Relaxed structures: I-42m Ag2BaGeS4(001) on I4/mmm Ba2SnO4(001)

2 cells of Ag2BaGeS4(001) on 5 of Ba2SnO4(001), with [1-10] along [2-10]; the film is strained by −3.8% and −3.8% in the plane and +6.3% along its normal. The learned potential PET-MAD placed the film on the substrate, for up to three pairs of terminations. DFT then relaxed up to 6 Å on each side of the interface, with the rest of the substrate held and the rest of the film rigid, and the same atoms of each slab alone.

The interface (24 Ag, 42 Ba, 12 Ge, 60 O, 48 S and 15 Sn atoms), relaxed in r2SCAN+rVV10:
201
Lattice="4.1438 8.2876 0 -8.2876 4.1438 0 0 0 57.6" pbc="T T F"
O -0.004 0.004 6.66
O -4.148 4.147 6.66
O -0.004 4.147 6.66
O -4.148 8.291 6.66
O -0.004 8.291 6.66
Ba -2.071 2.072 6.757
Ba -6.215 6.216 6.757
Ba -2.071 6.216 6.757
Ba 2.072 6.216 6.757
Ba -2.071 10.36 6.757
Sn -0.004 0.001 8.699
O -4.146 2.074 8.702
O -0.002 2.074 8.702
O -6.219 4.144 8.701
Sn -4.148 4.145 8.699
O -2.075 4.144 8.701
Sn -0.004 4.145 8.699
O 2.069 4.144 8.701
O -4.146 6.217 8.702
O -0.002 6.217 8.702
Sn -4.148 8.289 8.699
O -2.075 8.288 8.701
Sn -0.004 8.289 8.699
O 2.069 8.288 8.701
O -4.146 10.361 8.702
Ba -2.076 2.071 10.644
Ba -6.22 6.215 10.644
Ba -2.076 6.215 10.644
Ba 2.068 6.215 10.644
Ba -2.076 10.359 10.644
O -0.001 0.005 10.768
O -4.145 4.149 10.768
O -0.001 4.149 10.768
O -4.145 8.292 10.768
O -0.001 8.292 10.768
O -2.072 2.072 13.264
O -6.216 6.216 13.264
O -2.072 6.216 13.264
O 2.072 6.216 13.264
O -2.072 10.359 13.264
Ba 0 0 13.389
Ba -4.144 4.144 13.389
Ba 0 4.144 13.389
Ba -4.144 8.288 13.389
Ba 0 8.288 13.389
O -4.144 2.072 15.335
Sn -2.072 2.072 15.335
O 0 2.072 15.335
O -6.216 4.144 15.335
O -2.072 4.144 15.335
O 2.072 4.144 15.335
Sn -6.216 6.216 15.335
O -4.144 6.216 15.335
Sn -2.072 6.216 15.335
O 0 6.216 15.335
Sn 2.072 6.216 15.335
O -2.072 8.288 15.335
O 2.072 8.288 15.335
O -4.144 10.359 15.335
Sn -2.072 10.359 15.335
Ba 0 0 17.281
Ba -4.144 4.144 17.281
Ba 0 4.144 17.281
Ba -4.144 8.288 17.281
Ba 0 8.288 17.281
O -2.072 2.072 17.406
O -6.216 6.216 17.406
O -2.072 6.216 17.406
O 2.072 6.216 17.406
O -2.072 10.359 17.406
O -0.014 4.125 19.93
O -8.22 4.208 19.895
O -4.129 4.16 19.932
O -4.2 8.232 19.889
O 0.003 8.295 19.879
Ba -2.058 2.096 20.033
Ba -6.215 6.216 20.04
Ba -2.083 6.194 20.031
Ba 2.059 6.2 20.012
Ba -2.051 10.381 20.014
Sn -4.156 8.286 21.942
O -2.073 8.286 21.89
Sn 0.004 8.29 21.927
O 2.082 8.294 21.888
O -4.14 10.362 21.853
O -4.142 2.096 21.988
O 0.017 2.084 22.04
O -6.192 4.132 22.042
O -2.07 4.146 22.034
Sn -0.006 4.143 22.01
Sn -8.266 4.151 21.951
Sn -4.135 4.151 22.013
O 2.054 4.162 22.029
O -4.153 6.209 22.024
O 0.003 6.198 21.973
Ba -2.06 6.303 23.947
Ba 2.134 6.325 23.856
O 0.007 8.287 23.931
Ba -2.127 10.243 23.866
Ba -2.078 1.985 23.956
Ba -6.21 6.237 24.003
O 4.062 8.184 23.968
O -4.063 8.385 23.959
O -0.04 4.114 24.115
O -4.087 4.2 24.118
Ag -4.807 3.674 26.176
Ag 0.598 4.719 26.187
S -7.004 4.643 26.897
S -5.469 7.908 26.894
S -3.342 1.779 26.956
S -0.861 6.609 26.966
Ge -0.024 8.34 28.067
Ge -6.238 6.278 28.159
Ba -4.167 10.42 28.391
Ba -2.106 4.199 28.54
S -1.589 9.119 29.448
S 0.481 2.89 29.547
S 1.543 7.574 29.452
S -4.68 5.524 29.558
Ag -5.209 3.153 30.301
Ag 1.017 5.252 30.302
Ag -1.079 1.076 30.358
Ag -3.112 7.335 30.362
S -2.909 2.601 31.28
S -1.284 5.807 31.276
S -4.971 8.831 31.256
S -3.365 12.01 31.253
Ge -2.095 4.205 32.545
Ba -6.243 6.277 32.547
Ba -0.027 8.349 32.547
Ge -4.167 10.421 32.545
S -0.501 3.412 33.83
S -3.688 5.003 33.831
S 2.528 7.074 33.831
S -2.573 9.627 33.83
Ag -1.065 1.101 34.674
Ag -5.206 3.174 34.674
Ag 1.01 5.246 34.674
Ag -3.137 7.317 34.674
S -7.041 4.682 35.518
S -0.826 6.754 35.518
S -5.449 7.873 35.513
S 0.766 9.945 35.513
Ba -2.099 4.205 36.801
Ge -6.239 6.277 36.799
Ge -0.024 8.349 36.799
Ba -4.171 10.421 36.801
S 0.456 2.931 38.086
S -4.645 5.484 38.085
S 1.571 7.556 38.085
S -1.616 9.146 38.086
Ag -1.062 1.102 38.928
Ag -5.209 3.173 38.928
Ag 1.007 5.245 38.928
Ag -3.134 7.318 38.928
S -2.898 2.611 39.772
S -1.306 5.801 39.767
S -4.97 8.826 39.772
S -3.377 12.017 39.767
Ge -2.095 4.205 41.053
Ba -6.243 6.277 41.056
Ba -0.027 8.349 41.056
Ge -4.167 10.421 41.053
S -0.501 3.412 42.339
S -3.688 5.003 42.34
S 2.528 7.074 42.34
S -2.573 9.627 42.339
Ag -1.065 1.101 43.182
Ag -5.206 3.174 43.182
Ag 1.01 5.246 43.182
Ag -3.137 7.317 43.182
S -7.041 4.682 44.026
S -0.826 6.754 44.026
S -5.449 7.873 44.021
S 0.766 9.945 44.021
Ba -2.099 4.205 45.31
Ge -6.239 6.277 45.307
Ge -0.024 8.349 45.307
Ba -4.171 10.421 45.31
S 0.443 2.929 46.576
S -4.629 5.492 46.575
S 1.587 7.564 46.575
S -1.629 9.145 46.576
Ag -5.197 3.173 47.468
Ag 1.019 5.245 47.468
Ag -1.058 1.107 47.568
Ag -3.13 7.322 47.568
S -1.297 5.751 48.333
S -3.369 11.966 48.333
S -2.895 2.66 48.363
S -4.967 8.876 48.363
Ba -6.236 6.272 49.379
Ba -0.02 8.344 49.379
Ge -2.087 4.215 49.739
Ge -4.159 10.431 49.739
Ag -1.048 1.115 50.932
Ag -3.12 7.33 50.932
S -0.433 3.396 50.952
S -3.73 5.048 50.959
S 2.485 7.12 50.959
S -2.504 9.611 50.952

The strained slab of I-42m Ag2BaGeS4(001) alone (24 Ag, 12 Ba, 12 Ge and 48 S atoms), relaxed in r2SCAN+rVV10:
96
Lattice="4.1438 8.2876 0 -8.2876 4.1438 0 0 0 38.4" pbc="T T F"
S -3.353 1.721 7.165
Ag -5.216 3.18 7.2
S -7.086 4.632 7.17
Ag 0.999 5.252 7.2
S -0.871 6.704 7.171
S -5.426 7.936 7.165
Ge -6.249 6.282 8.374
Ge -0.032 8.355 8.374
Ba -2.094 4.202 8.733
Ba -4.166 10.417 8.733
S 0.489 2.895 9.79
S -4.675 5.526 9.765
S 1.541 7.597 9.765
S -1.583 9.111 9.791
Ag -5.204 3.181 10.51
Ag 1.012 5.252 10.511
Ag -1.065 1.099 10.677
Ag -3.136 7.316 10.677
S -2.91 2.616 11.541
S -1.284 5.804 11.538
S -4.982 8.832 11.541
S -3.356 12.02 11.538
Ge -2.092 4.209 12.818
Ba -6.239 6.281 12.821
Ba -0.023 8.353 12.821
Ge -4.164 10.425 12.818
S -0.498 3.416 14.104
S -3.685 5.007 14.105
S 2.531 7.078 14.105
S -2.57 9.632 14.104
Ag -1.061 1.105 14.948
Ag -5.202 3.178 14.947
Ag 1.014 5.25 14.947
Ag -3.133 7.321 14.948
S -7.038 4.686 15.791
S -0.822 6.758 15.791
S -5.446 7.877 15.787
S 0.77 9.949 15.787
Ba -2.095 4.209 17.075
Ge -6.236 6.281 17.072
Ge -0.02 8.353 17.072
Ba -4.167 10.425 17.075
S 0.459 2.935 18.359
S -4.641 5.488 18.358
S 1.574 7.56 18.358
S -1.613 9.15 18.359
Ag -1.058 1.106 19.201
Ag -5.205 3.177 19.202
Ag 1.011 5.249 19.202
Ag -3.13 7.322 19.201
S -2.894 2.615 20.045
S -1.302 5.805 20.041
S -4.966 8.83 20.045
S -3.374 12.021 20.041
Ge -2.092 4.209 21.326
Ba -6.239 6.281 21.329
Ba -0.023 8.353 21.329
Ge -4.164 10.425 21.326
S -0.498 3.416 22.612
S -3.685 5.007 22.613
S 2.531 7.078 22.613
S -2.57 9.632 22.612
Ag -1.061 1.105 23.456
Ag -5.202 3.178 23.456
Ag 1.014 5.25 23.456
Ag -3.133 7.321 23.456
S -7.038 4.686 24.299
S -0.822 6.758 24.299
S -5.446 7.877 24.295
S 0.77 9.949 24.295
Ba -2.095 4.209 25.583
Ge -6.236 6.281 25.581
Ge -0.02 8.353 25.581
Ba -4.167 10.425 25.583
S 0.447 2.933 26.849
S -4.625 5.496 26.849
S 1.591 7.568 26.849
S -1.625 9.149 26.849
Ag -5.193 3.178 27.741
Ag 1.022 5.249 27.741
Ag -1.054 1.111 27.841
Ag -3.126 7.326 27.841
S -2.892 2.664 28.637
S -1.294 5.755 28.607
S -4.964 8.88 28.637
S -3.365 11.971 28.607
Ba -6.232 6.276 29.653
Ba -0.017 8.348 29.653
Ge -2.083 4.219 30.013
Ge -4.155 10.435 30.013
Ag -1.045 1.119 31.205
S -0.429 3.4 31.226
S -3.727 5.052 31.232
S 2.489 7.124 31.232
Ag -3.117 7.334 31.205
S -2.501 9.615 31.226
